Relaxed structures: Pm-3m CsBr(110) on Pnma SnSe(100)

3 cells of CsBr(110) on 4 of SnSe(100), with [001] along [010]; the film is strained by +1.7% and −3.7% in the plane and +0.7% along its normal. The learned potential PET-MAD placed the film on the substrate, for up to three pairs of terminations. DFT then relaxed up to 6 Å on each side of the interface, with the rest of the substrate held and the rest of the film rigid, and the same atoms of each slab alone.

The interface (18 Br, 18 Cs, 32 Se and 32 Sn atoms), relaxed in r2SCAN+rVV10:
100
Lattice="4.1122 0 0 0 18.4323 0 0 0 53.76" pbc="T T F"
Sn 3.068 4.126 7.428
Sn 3.068 8.734 7.428
Sn 3.068 13.342 7.428
Sn 3.068 17.95 7.428
Se 1.012 2.27 7.733
Se 1.012 6.878 7.733
Se 1.012 11.486 7.733
Se 1.012 16.095 7.733
Se 3.067 4.575 10.131
Se 3.067 9.184 10.131
Se 3.067 13.792 10.131
Se 3.067 18.4 10.131
Sn 1.01 1.81 10.433
Sn 1.01 6.418 10.433
Sn 1.01 11.026 10.433
Sn 1.01 15.634 10.433
Sn 3.084 2.869 13.192
Sn 3.084 7.477 13.192
Sn 3.084 12.085 13.192
Sn 3.084 16.693 13.192
Se 1.028 0.089 13.528
Se 1.028 4.697 13.528
Se 1.028 9.305 13.528
Se 1.028 13.913 13.528
Se 3.084 2.393 15.917
Se 3.084 7.001 15.917
Se 3.084 11.609 15.917
Se 3.084 16.217 15.917
Sn 1.028 0.565 16.253
Sn 1.028 5.173 16.253
Sn 1.028 9.781 16.253
Sn 1.028 14.389 16.253
Sn 3.084 4.043 18.935
Sn 3.084 8.651 18.935
Sn 3.084 13.259 18.935
Sn 3.084 17.868 18.935
Se 1.028 2.216 19.271
Se 1.028 6.824 19.271
Se 1.028 11.432 19.271
Se 1.028 16.04 19.271
Se 3.084 4.519 21.66
Se 3.084 9.128 21.66
Se 3.084 13.736 21.66
Se 3.084 18.344 21.66
Sn 1.028 1.739 21.996
Sn 1.028 6.347 21.996
Sn 1.028 10.956 21.996
Sn 1.028 15.563 21.996
Sn 3.101 2.793 24.673
Sn 3.1 7.495 24.658
Sn 3.102 12.058 24.859
Sn 3.103 16.568 24.86
Se 1.045 4.638 24.957
Se 1.044 9.312 24.954
Se 1.047 0.023 25.083
Se 1.046 13.912 25.145
Se 3.106 2.437 27.404
Se 3.103 6.947 27.387
Se 3.103 11.488 27.549
Sn 1.05 5.062 27.621
Se 3.105 16.224 27.586
Sn 1.052 0.614 27.705
Sn 1.049 9.579 27.744
Sn 1.051 14.378 27.891
Cs 3.143 0.014 31.093
Br 1.092 3.058 31.078
Cs 3.152 6.126 31.101
Br 1.102 9.279 31.089
Cs 3.16 12.35 31.116
Br 1.096 15.409 31.101
Br 1.098 0.013 34.105
Cs 3.155 3.085 34.1
Br 1.1 6.179 34.087
Cs 3.157 9.246 34.121
Br 1.103 12.322 34.106
Cs 3.156 15.394 34.133
Cs 3.159 0.028 37.146
Br 1.103 3.1 37.146
Cs 3.159 6.172 37.146
Br 1.103 9.244 37.146
Cs 3.159 12.317 37.146
Br 1.103 15.389 37.146
Br 1.103 0.028 40.187
Cs 3.159 3.1 40.187
Br 1.103 6.172 40.187
Cs 3.159 9.244 40.187
Br 1.103 12.317 40.187
Cs 3.159 15.389 40.187
Cs 3.165 0.034 43.237
Cs 3.165 6.179 43.237
Cs 3.165 12.323 43.237
Br 1.1 3.102 43.253
Br 1.1 9.246 43.253
Br 1.1 15.39 43.253
Br 1.102 0.025 46.282
Cs 3.162 3.1 46.264
Br 1.102 6.169 46.282
Cs 3.162 9.244 46.264
Br 1.102 12.313 46.282
Cs 3.162 15.389 46.264

The strained slab of Pm-3m CsBr(110) alone (18 Br and 18 Cs atoms), relaxed in r2SCAN+rVV10:
36
Lattice="4.1122 0 0 0 18.4323 0 0 0 28.8" pbc="T T F"
Cs 3.168 0.031 6.795
Br 1.11 3.103 6.788
Cs 3.168 6.175 6.795
Br 1.11 9.247 6.788
Cs 3.168 12.319 6.795
Br 1.11 15.391 6.788
Br 1.111 0.031 9.823
Cs 3.167 3.103 9.833
Br 1.111 6.176 9.823
Cs 3.167 9.247 9.833
Br 1.111 12.32 9.823
Cs 3.167 15.392 9.833
Cs 3.167 0.032 12.876
Br 1.111 3.103 12.876
Cs 3.167 6.176 12.876
Br 1.111 9.248 12.876
Cs 3.167 12.32 12.876
Br 1.111 15.392 12.876
Br 1.111 0.032 15.917
Cs 3.167 3.103 15.917
Br 1.111 6.176 15.917
Cs 3.167 9.248 15.917
Br 1.111 12.32 15.917
Cs 3.167 15.392 15.917
Cs 3.173 0.038 18.967
Br 1.108 3.105 18.982
Cs 3.173 6.182 18.967
Br 1.108 9.249 18.982
Cs 3.173 12.326 18.967
Br 1.108 15.393 18.982
Br 1.11 0.028 22.012
Cs 3.17 3.103 21.994
Br 1.11 6.173 22.012
Cs 3.17 9.248 21.994
Br 1.11 12.317 22.012
Cs 3.17 15.392 21.994
